Relaxed surfaces of MnTi6Cu4Cd2 (I4/mmm)

Miller indices refer to the conventional cell with roughly a = 3.0 Å, c = 42.3 Å. A slab's termination, or an adsorbate's site, needn't be the most stable one. Unless it was free, the lattice is the bulk crystal's, which may come from another functional.

A (001) slab (2 Cd, 4 Cu, 1 Mn and 6 Ti atoms, net moment 1.5 μB), relaxed in r2SCAN with the first 7 atoms held:
13
Lattice="3.0499 0 0 0 3.0499 0 0 0 33.8327" pbc="T T F"
Ti 1.525 1.525 13.18
Cu 0 0 14.668
Cu 1.525 1.525 15.922
Ti 0 0 17.416
Mn 1.525 1.525 18.822
Ti 0 0 20.228
Cu 1.525 1.525 21.722
Ti 0 0 7.376
Ti 1.525 1.525 9.125
Cd 0 0 11.165
Cu 0 0 22.976
Ti 1.525 1.525 24.467
Cd 0 0 26.461

A (001) slab with H added as an adsorbate (8 Cd, 16 Cu, 1 H, 4 Mn and 24 Ti atoms, net moment 6.4 μB), relaxed in r2SCAN with the first 28 atoms held:
53
Lattice="6.0998 0 0 0 6.0998 0 0 0 33.8327" pbc="T T F"
Cd 0 0 6.123
Cd 3.05 0 6.123
Cd 0 3.05 6.123
Cd 3.05 3.05 6.123
Ti 1.525 1.525 8.115
Ti 4.575 1.525 8.115
Ti 1.525 4.575 8.115
Ti 4.575 4.575 8.115
Cu 0 0 9.607
Cu 3.05 0 9.607
Cu 0 3.05 9.607
Cu 3.05 3.05 9.607
Cu 1.525 1.525 10.861
Cu 4.575 1.525 10.861
Cu 1.525 4.575 10.861
Cu 4.575 4.575 10.861
Ti 0 0 12.355
Ti 3.05 0 12.355
Ti 0 3.05 12.355
Ti 3.05 3.05 12.355
Mn 1.525 1.525 13.761
Mn 4.575 1.525 13.761
Mn 1.525 4.575 13.761
Mn 4.575 4.575 13.761
Ti 0 0 15.167
Ti 3.05 0 15.167
Ti 0 3.05 15.167
Ti 3.05 3.05 15.167
Cu 1.525 1.525 16.659
Cu 4.575 1.525 16.658
Cu 1.525 4.575 16.658
Cu 4.575 4.575 16.66
Cu 3.051 3.051 17.911
Cu 6.098 3.051 17.911
Cu 3.051 6.098 17.911
Cu 6.098 6.098 17.911
Ti 1.525 1.525 19.394
Ti 4.575 1.525 19.392
Ti 1.525 4.575 19.392
Ti 4.575 4.575 19.408
Cd 0.006 0.006 21.409
Cd 3.044 0.006 21.409
Cd 0.006 3.044 21.409
Cd 3.044 3.044 21.409
Ti 4.575 1.525 23.442
Ti 1.525 4.575 23.442
Ti 4.575 4.575 23.422
Ti 1.525 1.525 23.462
Ti 3.073 3.073 25.189
Ti 6.076 3.073 25.189
Ti 3.073 6.076 25.189
Ti 6.076 6.076 25.189
H 1.525 1.525 25.44
